Relaxed crystal structures

Sn2GeO6 (P-31m), relaxed in r2SCAN+rVV10:
{"group": "P-31m", "cell": {"a": 5.134, "c": 4.227}, "sites": [["Sn", "2c", "1/3", "2/3", 0], ["Ge", "1b", 0, 0, 0.5], ["O", "6k", 0.3191, 0, 0.2582]]}

Sn2GeO6 (Pbcn), relaxed in r2SCAN+rVV10:
{"group": "Pbcn", "cell": {"a": 13.824, "b": 5.572, "c": 5.056}, "sites": [["Ge", "4c", 0, 0.1507, 0.25], ["Sn", "8d", 0.1616, 0.3256, 0.73], ["O", "8d", 0.0834, 0.3757, 0.3912], ["O", "8d", 0.0717, 0.1, 0.9286], ["O", "8d", 0.2576, 0.0998, 0.5563]]}

SnO2 (P321), relaxed in r2SCAN+rVV10:
{"group": "P321", "cell": {"a": 8.952, "c": 4.593}, "sites": [["Sn", "1a", 0, 0, 0], ["Sn", "2d", "1/3", "2/3", 0.5051], ["Sn", "3e", 0.3588, 0, 0], ["Sn", "3f", 0.694, 0, 0.5], ["O", "6g", 0.1248, 0.9017, 0.7666], ["O", "6g", 0.4259, 0.5365, 0.7432], ["O", "6g", 0.2265, 0.7834, 0.2665]]}

Sn2GeO6 (P212121), relaxed in r2SCAN+rVV10:
{"group": "P2_12_12_1", "cell": {"a": 9.963, "b": 8.611, "c": 4.586}, "sites": [["Ge", "4a", 0.8754, 0.7507, 0.7429], ["Sn", "4a", 0.8558, 0.1038, 0.746], ["Sn", "4a", 0.6094, 0.5638, 0.7494], ["O", "4a", 0.9411, 0.9197, 0.5089], ["O", "4a", 0.7998, 0.9098, 0.968], ["O", "4a", 0.7165, 0.7356, 0.5266], ["O", "4a", 0.7945, 0.5928, 0.9712], ["O", "4a", 0.9661, 0.6052, 0.5142], ["O", "4a", 0.0328, 0.7611, 0.9744]]}

Sn2GeO6 (P21/c), relaxed in r2SCAN+rVV10:
{"group": "P2_1/c", "cell": {"a": 7.708, "b": 4.654, "c": 5.539, "beta": 92.58}, "sites": [["Ge", "2a", 0, 0, 0], ["Sn", "4e", 0.3228, 0.0054, 0.3366], ["O", "4e", 0.0876, 0.2891, 0.7811], ["O", "4e", 0.4346, 0.3153, 0.139], ["O", "4e", 0.2185, 0.6718, 0.5221]]}

Sn2GeO6 (Pnma), relaxed in r2SCAN+rVV10:
{"group": "Pbnm", "cell": {"a": 4.972, "b": 9.548, "c": 9.25}, "sites": [["Sn", "8d", 0.8933, 0.1471, 0.0746], ["Ge", "4c", 0.397, 0.9507, 0.25], ["O", "4c", 0.7756, 0.5259, 0.25], ["O", "4c", 0.454, 0.7662, 0.25], ["O", "8d", 0.2106, 0.9991, 0.0939], ["O", "8d", 0.5463, 0.2389, 0.0774]]}

Sn2GeO6 (P21212), relaxed in r2SCAN+rVV10:
{"group": "P2_12_12", "cell": {"a": 4.563, "b": 4.829, "c": 17.932}, "sites": [["Sn", "2a", 0, 0, 0.0468], ["Sn", "2a", 0, 0, 0.2283], ["Sn", "2a", 0, 0, 0.868], ["Sn", "2b", 0, 0.5, 0.4495], ["Ge", "2a", 0, 0, 0.7018], ["Ge", "2b", 0, 0.5, 0.6178], ["O", "4c", 0.2112, 0.8215, 0.9564], ["O", "4c", 0.2136, 0.8263, 0.1362], ["O", "4c", 0.2234, 0.8393, 0.7776], ["O", "4c", 0.2247, 0.3434, 0.5419], ["O", "4c", 0.2283, 0.8205, 0.6277], ["O", "4c", 0.2297, 0.3204, 0.6927]]}
